Relaxed structures: Mg(OH)2 on Mo0.5W0.5S2

In the stack, the two sheets are strained by up to about 3% to share a cell.

The stack (H26Mg13Mo6O26S24W6), relaxed in r2SCAN+rVV10:
101
Lattice="11.1223 0 0 5.5607 9.6324 0 0 0 23.5032" pbc="T T F"
S 7.414 0.002 7.009
S 4.635 1.602 7.007
S 10.195 1.608 7.01
S 7.417 3.209 7.006
S 12.974 3.214 7.01
S 4.631 4.82 7.01
S 10.197 4.814 7.008
S 7.413 6.425 7.01
S 12.977 6.419 7.008
S 4.636 8.025 7.008
S 10.193 8.029 7.01
S 7.416 9.629 7.008
W 5.558 0.005 8.554
Mo 2.782 1.599 8.557
W 8.339 1.612 8.554
Mo 5.563 3.205 8.554
W 11.118 3.219 8.557
Mo 8.345 4.813 8.556
W 13.897 4.823 8.557
W 5.556 6.429 8.556
Mo 11.126 6.416 8.558
W 8.338 8.034 8.557
Mo 13.906 8.02 8.558
Mo 5.564 9.627 8.558
S 7.416 0.005 10.099
S 4.636 1.599 10.1
S 10.193 1.611 10.103
S 7.415 3.209 10.099
S 12.972 3.213 10.105
S 4.63 4.818 10.101
S 10.196 4.815 10.107
S 7.411 6.427 10.104
S 12.979 6.417 10.109
S 4.637 8.023 10.109
S 10.194 8.031 10.104
S 7.417 9.628 10.109
H 9.723 0.666 12.508
H 1.595 1.404 12.509
H 4.587 2.143 12.514
H 7.581 2.89 12.513
H 10.577 3.631 12.508
H 13.57 4.368 12.509
H 5.441 5.11 12.514
H 8.436 5.851 12.512
H 11.433 6.591 12.507
H 14.427 7.333 12.508
H 6.298 8.074 12.509
H 9.294 8.813 12.51
H 12.29 9.555 12.511
O 9.719 0.661 13.467
O 1.594 1.408 13.468
O 4.587 2.15 13.472
O 7.583 2.884 13.472
O 10.579 3.623 13.467
O 13.572 4.374 13.469
O 5.446 5.111 13.473
O 8.442 5.847 13.472
O 11.43 6.589 13.467
O 14.426 7.334 13.468
O 6.299 8.075 13.469
O 9.292 8.817 13.469
O 12.282 9.554 13.469
Mg 0.307 0.176 14.517
Mg 3.312 0.904 14.519
Mg 6.299 1.648 14.496
Mg 9.293 2.393 14.498
Mg 12.289 3.134 14.512
Mg 4.155 3.871 14.513
Mg 7.149 4.616 14.519
Mg 10.152 5.35 14.518
Mg 13.143 6.103 14.517
Mg 5.018 6.837 14.517
Mg 8.008 7.581 14.517
Mg 11.007 8.314 14.511
Mg 13.998 9.068 14.51
O 8.01 1.159 15.549
O 5.019 0.415 15.552
O 11.003 1.901 15.551
O 2.876 2.637 15.553
O 5.87 3.379 15.552
O 8.866 4.121 15.552
O 11.861 4.863 15.552
O 3.732 5.603 15.553
O 6.728 6.345 15.555
O 9.721 7.084 15.552
O 12.716 7.828 15.552
O 15.71 8.567 15.552
O 7.58 9.309 15.553
H 5.017 0.417 16.511
H 8.01 1.158 16.509
H 11.003 1.9 16.51
H 2.876 2.64 16.511
H 5.871 3.379 16.511
H 8.866 4.12 16.511
H 11.86 4.862 16.511
H 3.732 5.603 16.512
H 6.727 6.345 16.514
H 9.721 7.086 16.511
H 12.715 7.827 16.511
H 15.709 8.568 16.511
H 7.581 9.309 16.512
